Relaxed structures: Fm-3m RbCl(100) on Cmcm InI(010)

1 cell of RbCl(100) on 1 of InI(010), with [01-1] along [001]; the film is strained by +4.7% and +1.7% in the plane and −0.6% along its normal. The learned potential PET-MAD placed the film on the substrate, for up to three pairs of terminations. DFT then relaxed up to 6 Å on each side of the interface, with the rest of the substrate held and the rest of the film rigid, and the same atoms of each slab alone.

The interface (6 Cl, 8 I, 8 In and 6 Rb atoms), relaxed in r2SCAN+rVV10:
28
Lattice="4.711 0 0 0 4.8519 0 0 0 56" pbc="T T F"
In 1.186 4.851 7.013
I 3.544 2.431 7.586
I 1.181 0 10.222
In 3.527 2.416 10.802
In 1.178 2.426 13.316
I 3.533 0 13.905
I 1.178 2.426 16.524
In 3.533 0 17.113
In 1.178 0 19.631
I 3.533 2.426 20.219
I 1.178 0 22.838
In 3.533 2.426 23.427
In 1.164 2.41 25.936
I 3.506 4.845 26.509
I 1.144 2.418 29.207
In 3.276 4.843 29.764
Cl 1.776 0.001 32.721
Rb 4.165 2.414 32.69
Cl 4.136 2.416 35.943
Rb 1.786 4.833 35.967
Rb 4.111 2.423 39.222
Cl 1.756 4.849 39.222
Cl 4.111 2.423 42.478
Rb 1.756 4.849 42.478
Rb 4.123 2.432 45.742
Cl 1.749 4.848 45.747
Cl 4.109 2.421 48.986
Rb 1.755 4.849 48.982

The strained slab of Fm-3m RbCl(100) alone (6 Cl and 6 Rb atoms), relaxed in r2SCAN+rVV10:
12
Lattice="4.711 0 0 0 4.8519 0 0 0 30.24" pbc="T T F"
Rb 4.09 2.411 6.99
Cl 1.736 4.842 6.987
Rb 1.751 0.002 10.22
Cl 4.104 2.427 10.214
Rb 4.111 2.423 13.489
Cl 1.756 4.849 13.489
Cl 4.111 2.423 16.745
Rb 1.756 4.849 16.745
Rb 4.123 2.432 20.009
Cl 1.749 4.848 20.014
Rb 1.755 4.849 23.248
Cl 4.109 2.421 23.253
